Relaxed structures from a DFT study of one Mn atom on free-standing graphene with a six-atom hole (one ring) whose 6 rim atoms are replaced by O

They can include metastable forms and reference structures, such as a clean host or a free molecule. Learned potentials proposed many of the starting structures, and made any amorphous part.

A slab (C60MnO6, net moment 3 μB), relaxed in r2SCAN+rVV10:
67
Lattice="14.7285 0 0 -7.3642 12.7552 0 0 0 14" pbc="T T F"
O 7.879 9.866 6.068
C 8.754 9.22 6.814
C 8.616 7.824 7.233
C -4.822 9.901 7.24
O -4.872 11.312 7.236
C 9.818 7.093 7.433
C 7.355 7.156 7.443
C -3.704 12.054 7.439
C 3.642 0.703 7.502
O 2.44 1.404 7.488
C 8.58 4.982 7.517
C 7.352 5.722 7.509
C 9.81 5.668 7.532
C -3.672 7.782 7.513
C -3.652 9.2 7.513
C 6.112 0.714 7.607
C 4.88 1.411 7.569
C 7.346 1.432 7.627
O -0.012 2.803 7.639
C 2.422 2.799 7.569
C 4.89 2.838 7.578
C 7.348 2.842 7.59
C 9.808 2.835 7.63
C 1.2 3.492 7.624
C 3.647 3.533 7.587
C 11.054 3.525 7.639
C 6.114 3.556 7.582
C 8.585 3.551 7.577
C 11.044 4.942 7.602
C 3.662 4.952 7.634
C 6.122 4.989 7.58
C -2.455 5.638 7.623
C 4.897 5.683 7.627
C -2.451 7.066 7.612
C -2.444 9.921 7.606
Mn 7.315 10.847 7.626
C -2.472 11.349 7.558
C -1.25 12.053 7.627
C 8.579 0.714 7.682
C 11.047 0.704 7.75
C 9.813 1.41 7.686
O 12.256 1.399 7.732
C 12.279 2.792 7.676
C -1.226 3.487 7.654
C -1.239 4.913 7.652
C 1.215 4.917 7.669
C -0.013 5.637 7.681
C 2.431 5.644 7.682
C -0.014 7.054 7.709
C 2.428 7.071 7.738
C 4.902 7.114 7.699
C -1.238 7.776 7.677
C 1.211 7.778 7.747
C 6.117 7.873 7.686
C -1.238 9.207 7.679
C -0.02 9.924 7.723
C -0.021 11.335 7.701
C 1.209 12.055 7.731
C 3.656 7.794 7.769
C 1.2 9.209 7.765
C 3.617 9.208 7.823
C 2.405 9.924 7.804
C 2.431 11.353 7.797
C 3.668 12.057 7.827
C 6.05 9.29 7.929
C 4.828 9.898 7.909
O 4.842 11.328 7.932

A slab (C60MnO6, net moment 4 μB), relaxed in r2SCAN+rVV10:
67
Lattice="14.7285 0 0 -7.3642 12.7552 0 0 0 14" pbc="T T F"
C 3.651 0.713 0.012
C 6.128 0.715 0.012
C 8.606 0.715 0.013
C 11.079 0.714 0.017
O 2.446 1.418 0.011
C 4.891 1.414 0.011
C 7.367 1.426 0.012
C 9.841 1.418 0.014
O 12.293 1.413 0.021
O 0.003 2.828 0.011
C 2.434 2.815 0.01
C 4.9 2.836 0.01
C 7.368 2.838 0.012
C 9.834 2.838 0.013
C 12.303 2.822 0.016
C -1.21 3.519 0.013
C 1.219 3.517 0.01
C 3.662 3.537 0.01
C 6.13 3.545 0.011
C 8.604 3.547 0.013
C 11.073 3.538 0.014
C -1.223 4.944 0.011
C 1.23 4.942 0.01
C 3.677 4.957 0.009
C 6.136 4.97 0.011
C 8.599 4.97 0.013
C 11.057 4.96 0.013
C -2.446 5.666 0.012
C 0.003 5.663 0.01
C 2.452 5.664 0.009
C 4.912 5.673 0.01
C 7.369 5.686 0.013
C 9.823 5.676 0.013
C -2.45 7.095 0.012
C 0.002 7.083 0.011
C 2.455 7.092 0.01
C 4.915 7.101 0.011
C 7.368 7.105 0.016
C 9.818 7.105 0.014
C -3.685 7.812 0.013
C -1.228 7.801 0.012
C 1.233 7.8 0.012
C 3.69 7.808 0.011
C 6.141 7.817 0.014
C 8.594 7.827 0.017
C -3.695 9.233 0.014
C -1.233 9.226 0.013
C 1.237 9.226 0.014
C 3.697 9.229 0.014
C 6.134 9.239 0.019
C 8.601 9.25 0.021
C -2.462 9.937 0.014
C 0.003 9.933 0.013
C 2.467 9.935 0.016
C 4.932 9.933 0.019
C -4.923 9.953 0.017
O 7.359 9.96 0.036
C 0.002 11.346 0.013
O -4.925 11.353 0.021
C -2.475 11.36 0.014
C 2.479 11.358 0.017
O 4.943 11.355 0.036
C -3.709 12.067 0.015
C -1.235 12.057 0.013
C 1.242 12.057 0.014
C 3.708 12.075 0.021
Mn 7.083 12.27 0.365

A slab (C60MnO6, net moment 4 μB), relaxed in r2SCAN+rVV10:
67
Lattice="14.7285 0 0 -7.3642 12.7552 0 0 0 14" pbc="T T F"
Mn 0.304 0.499 6.821
C 3.679 0.695 7.167
C 6.144 0.713 7.174
C 8.621 0.713 7.176
C 11.095 0.703 7.173
O 2.443 1.415 7.151
C 4.907 1.412 7.17
C 7.384 1.424 7.175
C 9.861 1.409 7.174
O 12.311 1.416 7.167
O 0.027 2.81 7.151
C 2.454 2.837 7.169
C 4.92 2.835 7.171
C 7.383 2.837 7.174
C 9.848 2.833 7.174
C 12.31 2.816 7.17
C -1.215 3.52 7.166
C 1.252 3.531 7.169
C 3.689 3.541 7.173
C 6.149 3.544 7.173
C 8.619 3.544 7.174
C 11.081 3.537 7.174
C -1.208 4.943 7.17
C 1.245 4.953 7.173
C 3.696 4.962 7.177
C 6.153 4.97 7.175
C 8.614 4.969 7.175
C 11.072 4.958 7.174
C -2.432 5.664 7.173
C 0.018 5.665 7.171
C 2.471 5.669 7.177
C 4.932 5.678 7.177
C 7.384 5.687 7.175
C 9.836 5.675 7.175
C -2.437 7.094 7.174
C 0.018 7.084 7.174
C 2.474 7.097 7.178
C 4.934 7.106 7.178
C 7.383 7.107 7.176
C 9.833 7.104 7.175
C -3.671 7.81 7.174
C -1.212 7.8 7.174
C 1.25 7.8 7.177
C 3.709 7.813 7.179
C 6.156 7.828 7.177
C 8.61 7.826 7.175
C -3.687 9.232 7.174
C -1.218 9.224 7.176
C 1.256 9.225 7.178
C 3.724 9.233 7.179
C 6.168 9.253 7.177
C 8.596 9.251 7.175
C -4.917 9.948 7.173
C -2.448 9.932 7.175
C 0.018 9.932 7.177
C 2.486 9.934 7.179
O 7.384 9.942 7.176
C 4.952 9.955 7.178
C 0.019 11.344 7.177
O -4.906 11.357 7.168
C -2.455 11.352 7.175
C 2.495 11.356 7.178
O 4.94 11.352 7.178
C -3.693 12.056 7.171
C -1.219 12.055 7.176
C 1.258 12.054 7.177
C 3.735 12.057 7.176
